Relaxed structures from a DFT study of interstitial Co at the Frank partial of interstitial type in Si (Fd-3m)

They can include metastable forms and reference structures, such as a clean host or a free molecule. Learned potentials proposed many of the starting structures, and made any amorphous part.

The defect in the dipole's cell (CoSi624, charge +1, net moment 2 μB), relaxed in r2SCAN:
625
Lattice="20.0514 -20.3168 -0.0005 20.2121 20.3168 -0.0013 0 0 15.3992" pbc="T T T"
Si 25.357 -12.393 0.02
Si 18.648 -9.757 0.018
Si 14.117 -9.162 0.003
Si 20.897 -9.009 0.039
Si 14.132 -6.77 0.042
Si 25.556 6.792 0.033
Si 18.796 9.022 0.039
Si 25.579 9.186 0.002
Si 21.044 9.771 0.017
Si 14.335 12.4 0.02
Si 25.371 -10.049 0.058
Si 27.656 -9.523 0.101
Si 27.654 -7.141 0.115
Si 20.92 -6.657 0.078
Si 29.917 -6.559 0.131
Si 23.201 -5.971 0.099
Si 16.367 -5.898 0.067
Si 23.241 -3.593 0.137
Si 16.378 -3.518 0.117
Si 11.798 -2.811 0.12
Si 18.657 -2.739 0.127
Si 21.035 2.752 0.13
Si 27.913 2.843 0.097
Si 23.318 3.529 0.104
Si 16.449 3.606 0.14
Si 23.326 5.912 0.067
Si 16.492 5.981 0.1
Si 9.775 6.562 0.131
Si 18.77 6.671 0.078
Si 12.039 7.144 0.119
Si 12.036 9.526 0.102
Si 14.32 10.057 0.058
Si 29.937 -4.161 0.173
Si 25.533 -2.895 0.171
Si 18.701 -0.367 0.191
Si 20.975 0.381 0.184
Si 14.163 2.896 0.168
Si 9.756 4.165 0.176
Si 25.515 -0.469 0.276
Si 14.172 0.474 0.279
Si 11.912 -0.294 0.425
Si 27.828 0.311 0.372
Si 8.3 -1.338 1.472
Si 31.392 1.36 1.475
Si 6.013 -1.136 1.598
Si 33.679 1.149 1.6
Si 35.838 -1.944 1.742
Si 33.726 -1.112 1.66
Si 5.954 1.126 1.655
Si 3.844 1.956 1.739
Si 37.813 1.981 1.732
Si 22.088 18.349 1.732
Si 19.941 19.159 1.75
Si 19.747 -19.147 1.75
Si 17.561 -15.994 1.835
Si 6.385 -4.767 1.84
Si 8.503 -3.634 1.84
Si 31.204 3.655 1.83
Si 33.318 4.79 1.837
Si 22.13 16.007 1.835
Si 24.118 -16.061 1.869
Si 19.756 -15.203 1.854
Si 26.441 -13.251 1.944
Si 13.083 -13.202 1.865
Si 19.753 -12.872 1.897
Si 15.266 -12.228 1.887
Si 21.988 -12.144 1.919
Si 15.272 -9.871 1.925
Si 10.81 -9.569 1.89
Si 17.501 -9.017 1.946
Si 10.855 -7.191 1.887
Si 33.331 -4.732 1.896
Si 35.625 -4.245 1.869
Si 6.362 4.74 1.898
Si 28.846 7.223 1.884
Si 22.193 9.032 1.945
Si 28.887 9.601 1.889
Si 24.42 9.89 1.924
Si 17.704 12.155 1.919
Si 24.43 12.248 1.886
Si 19.938 12.883 1.897
Si 26.613 13.224 1.865
Si 13.251 13.259 1.945
Si 19.936 15.215 1.853
Si 28.739 -10.44 2.03
Si 22.008 -9.809 1.961
Si 24.284 -9.185 1.985
Si 31 -7.493 2.04
Si 24.304 -6.821 2.021
Si 17.516 -6.656 1.988
Si 26.586 -6.215 2.045
Si 12.976 -6.029 1.97
Si 19.779 -5.883 2.007
Si 12.965 -3.593 2.035
Si 19.805 -3.519 2.049
Si 15.225 -2.735 2.05
Si 24.467 2.753 2.049
Si 19.881 3.532 2.049
Si 26.733 3.633 2.023
Si 19.912 5.895 2.007
Si 26.715 6.08 1.968
Si 13.105 6.209 2.047
Si 22.174 6.669 1.986
Si 15.385 6.828 2.021
Si 8.693 7.497 2.041
Si 15.408 9.192 1.985
Si 17.682 9.82 1.961
Si 10.953 10.444 2.031
Si 26.622 -3.81 2.078
Si 28.894 -3.163 2.133
Si 22.097 -2.797 2.068
Si 22.079 -0.421 2.13
Si 17.566 0.424 2.124
Si 17.592 2.8 2.067
Si 10.79 3.158 2.136
Si 13.069 3.802 2.083
Si 15.3 -0.34 2.177
Si 24.348 0.327 2.167
Co 26.672 1.1 2.285
Si 28.827 -0.718 2.411
Si 10.876 0.72 2.425
Si 8.826 -0.068 3.335
Si 30.855 0.105 3.344
Si 5.036 -1.927 3.545
Si 34.655 1.942 3.547
Si 32.518 -1.583 3.577
Si 2.881 -1.159 3.647
Si 36.809 1.171 3.647
Si 7.154 1.596 3.575
Si 20.759 -18.343 3.679
Si 36.843 -1.142 3.663
Si 2.845 1.154 3.663
Si 18.929 18.354 3.679
Si 20.831 -16 3.774
Si 23.048 -15.262 3.797
Si 16.469 -15.226 3.767
Si 16.431 -12.905 3.808
Si 23.077 -12.949 3.841
Si 18.644 -12.098 3.826
Si 11.954 -10.229 3.816
Si 9.706 -6.539 3.803
Si 5.181 -4.216 3.756
Si 9.726 -4.149 3.788
Si 32.247 -3.872 3.817
Si 7.444 3.882 3.82
Si 29.978 4.168 3.769
Si 34.512 4.232 3.755
Si 29.988 6.561 3.799
Si 32.124 7.723 3.793
Si 27.74 10.252 3.816
Si 21.05 12.111 3.825
Si 27.784 12.616 3.795
Si 23.262 12.92 3.807
Si 16.614 12.959 3.841
Si 23.226 15.242 3.765
Si 16.643 15.273 3.796
Si 18.859 16.012 3.774
Si 25.357 -12.393 3.87
Si 25.371 -10.05 3.908
Si 18.647 -9.757 3.868
Si 14.116 -9.163 3.853
Si 20.896 -9.01 3.889
Si 14.132 -6.771 3.892
Si 20.919 -6.659 3.929
Si 23.2 -5.974 3.95
Si 16.367 -5.899 3.917
Si 23.325 5.911 3.914
Si 16.492 5.981 3.949
Si 18.77 6.671 3.928
Si 25.556 6.79 3.897
Si 18.796 9.021 3.888
Si 25.579 9.184 3.851
Si 21.044 9.77 3.867
Si 14.32 10.057 3.908
Si 14.335 12.4 3.87
Si 27.656 -9.522 3.952
Si 27.653 -7.141 3.97
Si 29.916 -6.56 3.98
Si 29.937 -4.162 4.024
Si 23.24 -3.598 3.991
Si 16.378 -3.519 3.968
Si 25.531 -2.905 4.005
Si 11.798 -2.811 3.97
Si 18.656 -2.739 3.979
Si 18.699 -0.367 4.044
Si 21.033 2.752 3.977
Si 27.904 2.828 3.978
Si 14.163 2.896 4.017
Si 23.315 3.529 3.976
Si 16.449 3.606 3.99
Si 9.756 4.165 4.027
Si 9.775 6.562 3.982
Si 12.039 7.144 3.969
Si 12.036 9.526 3.952
Si 25.524 -0.486 4.127
Si 20.972 0.382 4.055
Si 14.172 0.474 4.13
Si 11.912 -0.294 4.275
Si 27.809 0.281 4.302
Si 8.3 -1.338 5.322
Si 31.39 1.36 5.334
Si 6.012 -1.136 5.448
Si 33.678 1.149 5.449
Si 33.729 -1.113 5.502
Si 5.953 1.126 5.505
Si 19.748 -19.147 5.6
Si 35.841 -1.945 5.586
Si 3.843 1.956 5.589
Si 37.814 1.981 5.582
Si 22.088 18.349 5.581
Si 19.941 19.158 5.599
Si 24.117 -16.061 5.719
Si 17.562 -15.995 5.686
Si 19.756 -15.203 5.704
Si 13.08 -13.205 5.716
Si 19.753 -12.872 5.747
Si 15.264 -12.229 5.737
Si 10.809 -9.573 5.74
Si 10.854 -7.194 5.737
Si 6.385 -4.767 5.69
Si 33.33 -4.731 5.746
Si 35.624 -4.245 5.718
Si 8.503 -3.634 5.689
Si 31.183 3.654 5.688
Si 6.361 4.74 5.748
Si 33.304 4.787 5.685
Si 28.841 7.213 5.735
Si 28.887 9.593 5.738
Si 24.43 12.247 5.735
Si 19.938 12.883 5.746
Si 26.613 13.224 5.715
Si 19.936 15.214 5.703
Si 22.13 16.007 5.684
Si 26.441 -13.251 5.794
Si 21.988 -12.144 5.769
Si 15.271 -9.872 5.775
Si 22.009 -9.809 5.811
Si 24.284 -9.183 5.835
Si 17.5 -9.017 5.796
Si 17.516 -6.656 5.838
Si 12.976 -6.031 5.82
Si 26.722 6.048 5.818
Si 22.174 6.668 5.837
Si 22.193 9.031 5.794
Si 15.408 9.191 5.835
Si 17.683 9.819 5.81
Si 24.421 9.889 5.774
Si 17.704 12.155 5.768
Si 13.25 13.26 5.794
Si 28.739 -10.44 5.881
Si 31 -7.492 5.891
Si 24.305 -6.82 5.872
Si 26.585 -6.203 5.896
Si 19.779 -5.882 5.857
Si 26.622 -3.794 5.932
Si 12.965 -3.594 5.885
Si 19.81 -3.518 5.899
Si 22.099 -2.789 5.918
Si 15.225 -2.736 5.9
Si 17.592 2.799 5.917
Si 24.467 2.752 5.903
Si 19.881 3.532 5.9
Si 26.72 3.609 5.887
Si 13.069 3.802 5.933
Si 19.912 5.895 5.857
Si 13.105 6.209 5.897
Si 15.385 6.828 5.871
Si 8.693 7.497 5.891
Si 10.953 10.445 5.881
Si 28.902 -3.161 5.983
Si 22.129 -0.412 5.973
Si 15.299 -0.34 6.028
Si 17.564 0.423 5.977
Si 24.396 0.362 6.022
Si 10.79 3.157 5.986
Si 28.831 -0.728 6.314
Si 10.876 0.719 6.275
Si 8.826 -0.069 7.185
Si 30.876 0.083 7.197
Si 5.035 -1.927 7.395
Si 32.542 -1.588 7.428
Si 7.153 1.596 7.425
Si 34.654 1.941 7.396
Si 20.759 -18.343 7.53
Si 2.88 -1.159 7.497
Si 36.841 -1.143 7.511
Si 2.845 1.154 7.513
Si 36.809 1.17 7.496
Si 18.927 18.354 7.527
Si 20.831 -16.001 7.624
Si 23.048 -15.262 7.647
Si 16.464 -15.227 7.614
Si 5.181 -4.216 7.606
Si 9.726 -4.149 7.637
Si 29.963 4.171 7.637
Si 34.507 4.23 7.602
Si 32.122 7.722 7.644
Si 27.784 12.614 7.644
Si 23.226 15.241 7.615
Si 16.644 15.272 7.645
Si 18.86 16.011 7.623
Si 16.429 -12.906 7.658
Si 23.077 -12.949 7.691
Si 25.357 -12.392 7.72
Si 18.643 -12.099 7.676
Si 11.954 -10.23 7.666
Si 18.647 -9.758 7.718
Si 14.115 -9.163 7.703
Si 20.896 -9.01 7.739
Si 14.132 -6.771 7.742
Si 9.706 -6.54 7.652
Si 32.249 -3.873 7.668
Si 7.444 3.881 7.669
Si 29.988 6.561 7.651
Si 25.56 6.787 7.74
Si 18.796 9.021 7.738
Si 25.58 9.18 7.7
Si 21.044 9.77 7.716
Si 27.739 10.249 7.664
Si 21.05 12.111 7.674
Si 14.335 12.4 7.719
Si 23.262 12.919 7.657
Si 16.614 12.959 7.69
Si 25.371 -10.049 7.758
Si 27.655 -9.519 7.802
Si 27.652 -7.137 7.818
Si 20.919 -6.659 7.778
Si 29.917 -6.558 7.83
Si 23.198 -5.972 7.799
Si 16.367 -5.898 7.767
Si 23.241 -3.596 7.84
Si 16.38 -3.518 7.817
Si 11.798 -2.811 7.82
Si 18.658 -2.738 7.828
Si 21.032 2.75 7.827
Si 27.896 2.83 7.819
Si 23.308 3.534 7.82
Si 16.449 3.606 7.839
Si 23.326 5.913 7.765
Si 16.492 5.981 7.799
Si 9.775 6.562 7.832
Si 18.77 6.671 7.778
Si 12.039 7.144 7.819
Si 12.036 9.526 7.802
Si 14.32 10.057 7.758
Si 29.938 -4.161 7.877
Si 25.527 -2.886 7.865
Si 18.71 -0.366 7.89
Si 20.987 0.379 7.891
Si 14.163 2.896 7.867
Si 9.756 4.165 7.877
Si 25.519 -0.465 7.977
Si 14.172 0.474 7.98
Si 11.912 -0.294 8.126
Si 27.773 0.314 8.133
Si 8.3 -1.339 9.172
Si 31.394 1.357 9.179
Si 6.012 -1.136 9.297
Si 33.681 1.148 9.3
Si 35.848 -1.946 9.439
Si 33.74 -1.113 9.358
Si 5.953 1.126 9.355
Si 3.843 1.956 9.439
Si 37.812 1.98 9.432
Si 22.086 18.348 9.431
Si 19.939 19.158 9.449
Si 19.746 -19.147 9.45
Si 17.559 -15.995 9.534
Si 6.385 -4.768 9.54
Si 8.503 -3.634 9.539
Si 31.19 3.653 9.536
Si 33.308 4.785 9.537
Si 22.13 16.007 9.534
Si 24.117 -16.061 9.569
Si 19.754 -15.203 9.553
Si 26.441 -13.251 9.644
Si 13.081 -13.206 9.565
Si 19.753 -12.872 9.597
Si 15.264 -12.23 9.587
Si 21.987 -12.144 9.619
Si 15.271 -9.873 9.624
Si 10.808 -9.572 9.59
Si 17.5 -9.017 9.646
Si 10.855 -7.194 9.587
Si 33.332 -4.732 9.596
Si 35.626 -4.246 9.568
Si 6.361 4.74 9.598
Si 28.838 7.216 9.585
Si 22.193 9.032 9.644
Si 28.886 9.594 9.589
Si 24.421 9.888 9.622
Si 17.704 12.155 9.618
Si 24.431 12.246 9.585
Si 19.939 12.883 9.596
Si 26.613 13.223 9.564
Si 13.251 13.259 9.644
Si 19.936 15.214 9.553
Si 28.738 -10.438 9.73
Si 22.008 -9.809 9.66
Si 24.284 -9.183 9.685
Si 31.001 -7.493 9.739
Si 24.305 -6.819 9.721
Si 17.516 -6.656 9.687
Si 26.585 -6.201 9.746
Si 12.976 -6.03 9.67
Si 19.779 -5.882 9.706
Si 12.965 -3.594 9.735
Si 19.81 -3.518 9.748
Si 15.226 -2.735 9.749
Si 24.467 2.749 9.747
Si 19.879 3.531 9.748
Si 26.724 3.614 9.732
Si 19.913 5.894 9.706
Si 26.718 6.05 9.668
Si 13.106 6.209 9.747
Si 22.174 6.671 9.685
Si 15.385 6.828 9.721
Si 8.693 7.498 9.741
Si 15.408 9.191 9.685
Si 17.683 9.819 9.66
Si 10.953 10.444 9.73
Si 26.622 -3.793 9.78
Si 28.9 -3.15 9.832
Si 22.098 -2.788 9.766
Si 22.122 -0.411 9.824
Si 17.571 0.423 9.823
Si 17.592 2.799 9.767
Si 10.791 3.158 9.836
Si 13.069 3.802 9.783
Si 15.303 -0.34 9.876
Si 24.386 0.354 9.874
Si 28.818 -0.71 10.123
Si 10.876 0.719 10.124
Si 8.826 -0.069 11.035
Si 30.866 0.079 11.036
Si 5.034 -1.927 11.244
Si 34.654 1.941 11.247
Si 32.537 -1.587 11.275
Si 2.879 -1.159 11.347
Si 36.809 1.17 11.348
Si 7.153 1.596 11.275
Si 20.758 -18.343 11.379
Si 36.844 -1.143 11.364
Si 2.844 1.154 11.363
Si 18.93 18.354 11.38
Si 20.83 -16.001 11.473
Si 23.047 -15.262 11.496
Si 16.467 -15.227 11.466
Si 16.43 -12.905 11.507
Si 23.077 -12.949 11.541
Si 18.643 -12.098 11.525
Si 11.955 -10.23 11.515
Si 9.706 -6.539 11.502
Si 5.181 -4.216 11.455
Si 9.726 -4.149 11.487
Si 32.25 -3.873 11.517
Si 7.444 3.881 11.519
Si 29.967 4.172 11.482
Si 34.511 4.231 11.452
Si 29.989 6.562 11.498
Si 32.123 7.723 11.493
Si 27.739 10.251 11.514
Si 21.05 12.111 11.525
Si 27.784 12.616 11.494
Si 23.262 12.919 11.506
Si 16.614 12.959 11.54
Si 23.226 15.241 11.465
Si 16.644 15.272 11.496
Si 18.86 16.011 11.473
Si 25.357 -12.392 11.57
Si 25.371 -10.049 11.607
Si 18.648 -9.758 11.567
Si 14.116 -9.163 11.552
Si 20.896 -9.01 11.588
Si 14.132 -6.771 11.591
Si 20.92 -6.659 11.628
Si 23.199 -5.971 11.648
Si 16.367 -5.898 11.616
Si 23.326 5.915 11.614
Si 16.492 5.981 11.649
Si 18.771 6.67 11.627
Si 25.559 6.791 11.587
Si 18.796 9.021 11.588
Si 25.579 9.183 11.551
Si 21.045 9.77 11.567
Si 14.32 10.057 11.608
Si 14.336 12.4 11.569
Si 27.655 -9.519 11.652
Si 27.652 -7.136 11.667
Si 29.917 -6.56 11.678
Si 29.939 -4.163 11.716
Si 23.241 -3.595 11.687
Si 16.38 -3.518 11.667
Si 25.527 -2.886 11.713
Si 11.798 -2.811 11.669
Si 18.658 -2.738 11.677
Si 18.708 -0.366 11.742
Si 20.984 0.38 11.741
Si 21.032 2.751 11.676
Si 27.898 2.832 11.664
Si 14.163 2.896 11.717
Si 23.308 3.536 11.66
Si 16.45 3.606 11.689
Si 9.757 4.165 11.726
Si 9.775 6.562 11.681
Si 12.039 7.144 11.669
Si 12.037 9.526 11.652
Si 25.518 -0.465 11.826
Si 14.173 0.474 11.828
Si 11.913 -0.294 11.974
Si 27.772 0.315 11.959
Si 8.3 -1.338 13.022
Si 31.388 1.354 13.021
Si 6.012 -1.136 13.147
Si 33.676 1.148 13.149
Si 33.734 -1.114 13.206
Si 5.953 1.126 13.205
Si 19.747 -19.147 13.3
Si 35.844 -1.945 13.29
Si 3.844 1.956 13.288
Si 37.813 1.981 13.283
Si 22.087 18.349 13.282
Si 19.94 19.158 13.301
Si 24.117 -16.061 13.418
Si 17.562 -15.995 13.384
Si 19.757 -15.203 13.403
Si 13.081 -13.205 13.414
Si 19.754 -12.871 13.446
Si 15.265 -12.229 13.436
Si 10.809 -9.572 13.439
Si 10.854 -7.193 13.436
Si 6.385 -4.767 13.39
Si 33.33 -4.732 13.445
Si 35.625 -4.246 13.418
Si 8.503 -3.634 13.389
Si 31.193 3.652 13.38
Si 6.361 4.74 13.447
Si 33.31 4.786 13.387
Si 28.84 7.217 13.432
Si 28.886 9.596 13.438
Si 24.43 12.247 13.436
Si 19.939 12.883 13.446
Si 26.613 13.224 13.414
Si 19.936 15.214 13.403
Si 22.13 16.007 13.384
Si 26.441 -13.251 13.494
Si 21.988 -12.144 13.468
Si 15.272 -9.872 13.474
Si 22.009 -9.808 13.51
Si 24.285 -9.183 13.534
Si 17.501 -9.017 13.495
Si 17.517 -6.655 13.537
Si 12.976 -6.03 13.52
Si 26.72 6.054 13.515
Si 22.174 6.668 13.536
Si 22.194 9.031 13.496
Si 15.408 9.191 13.535
Si 17.683 9.819 13.51
Si 24.421 9.89 13.472
Si 17.704 12.155 13.468
Si 13.251 13.259 13.494
Si 28.739 -10.44 13.579
Si 31 -7.492 13.589
Si 24.305 -6.819 13.569
Si 26.586 -6.202 13.596
Si 19.779 -5.881 13.556
Si 26.622 -3.792 13.628
Si 12.965 -3.593 13.584
Si 19.81 -3.518 13.598
Si 22.099 -2.787 13.614
Si 15.225 -2.735 13.599
Si 17.593 2.799 13.618
Si 24.467 2.754 13.587
Si 19.882 3.532 13.598
Si 26.719 3.618 13.572
Si 13.069 3.802 13.632
Si 19.912 5.895 13.556
Si 13.106 6.209 13.597
Si 15.386 6.828 13.571
Si 8.693 7.497 13.59
Si 10.953 10.445 13.58
Si 28.904 -3.166 13.676
Si 22.124 -0.411 13.674
Si 15.3 -0.34 13.726
Si 17.566 0.423 13.672
Si 24.389 0.363 13.722
Si 10.791 3.158 13.685
Si 28.839 -0.721 13.929
Si 10.877 0.72 13.974
Si 8.826 -0.069 14.884
Si 30.866 0.088 14.888
Si 5.036 -1.927 15.094
Si 32.533 -1.587 15.126
Si 7.154 1.596 15.125
Si 34.653 1.941 15.095
Si 20.759 -18.342 15.229
Si 2.881 -1.159 15.197
Si 36.839 -1.143 15.215
Si 2.845 1.154 15.213
Si 36.807 1.17 15.197
Si 18.926 18.354 15.23
Si 20.831 -16 15.324
Si 23.048 -15.262 15.346
Si 16.47 -15.226 15.315
Si 5.181 -4.216 15.305
Si 9.726 -4.149 15.337
Si 29.985 4.182 15.332
Si 34.514 4.231 15.301
Si 29.991 6.57 15.347
Si 32.127 7.726 15.343
Si 27.784 12.617 15.344
Si 23.226 15.242 15.315
Si 16.644 15.273 15.346
Si 18.859 16.012 15.323
Si 16.431 -12.904 15.357
Si 23.078 -12.949 15.39
Si 18.644 -12.097 15.375
Si 11.956 -10.227 15.365
Si 9.707 -6.539 15.351
Si 32.248 -3.873 15.367
Si 7.444 3.881 15.369
Si 27.74 10.252 15.363
Si 21.05 12.111 15.375
Si 23.262 12.92 15.357
Si 16.614 12.959 15.39
